Relaxed surfaces of Ti2W2C3 (R-3m)

Miller indices refer to the conventional cell with roughly a = 3.0 Å, c = 29.4 Å. A slab's termination, or an adsorbate's site, needn't be the most stable one. Unless it was free, the lattice is the bulk crystal's, which may come from another functional.

A (10-17) slab (15 C, 10 Ti and 10 W atoms), relaxed in r2SCAN:
35
Lattice="3.0232 0 0 -1.5116 11.5351 0 0 0 24.1058" pbc="T T F"
C 1.512 0.027 7.434
C 1.512 3.149 7.549
Ti 0 1.624 7.611
C 1.512 6.278 7.647
Ti 0.001 4.647 7.726
W 1.511 10.157 7.662
W 0 7.669 7.916
W 1.512 0.048 9.66
C 0 1.514 9.694
Ti 1.512 3.049 9.754
C 0 4.577 9.789
C 0 7.643 9.933
Ti 1.512 6.074 9.952
W 1.511 9.137 10.068
W 0.001 1.453 11.824
C 1.512 2.906 11.905
Ti 0.001 4.455 11.978
C 1.512 5.989 12.053
Ti -0.001 7.523 12.127
C 1.511 9.071 12.201
W -0.001 10.524 12.282
W 1.512 2.841 14.038
C 0 4.335 14.173
Ti 1.512 5.903 14.154
C 0 7.4 14.317
W 0 0.395 14.446
Ti 1.511 8.928 14.352
C 0 10.463 14.412
W 0 4.309 16.19
W 1.512 1.82 16.444
Ti -0.001 7.33 16.38
C 1.512 5.699 16.459
Ti 0 10.353 16.495
C 1.511 8.828 16.557
C 0 0.415 16.672

A (1 0 -1 10) slab (18 C, 12 Ti and 12 W atoms), relaxed in r2SCAN:
42
Lattice="3.0232 0 0 0 13.1112 0 0 0 25.5779" pbc="T T F"
C 1.512 1.296 7.456
W 0 2.665 7.527
Ti 0 12.804 7.805
C 1.512 11.325 7.863
C 1.512 8.25 8.249
Ti 0 9.84 8.18
W 0 6.903 8.68
W 1.512 4.538 9.274
C 0 3.009 9.482
Ti 1.512 1.453 9.75
C 0 13.077 9.866
Ti 1.512 11.571 10.078
C 0 10.064 10.266
W 1.512 8.626 10.457
W 0 6.248 11.222
C 1.512 4.782 11.362
Ti 0 3.244 11.609
C 1.512 1.736 11.817
Ti 0 0.225 12.033
C 1.512 11.796 12.225
W 0 10.359 12.386
W 1.512 7.981 13.192
C 0 6.543 13.353
Ti 1.512 5.003 13.545
C 0 3.492 13.761
Ti 1.512 1.984 13.969
C 0 0.446 14.216
W 1.512 12.092 14.355
W 0 9.713 15.121
C 1.512 8.276 15.312
Ti 0 6.769 15.5
C 1.512 5.262 15.712
Ti 0 3.775 15.828
C 1.512 2.219 16.096
W 0 0.69 16.304
W 1.512 11.436 16.898
C 0 10.09 17.329
Ti 1.512 8.499 17.398
C 0 7.015 17.715
Ti 1.512 5.535 17.773
W 1.512 2.564 18.051
C 0 3.932 18.122
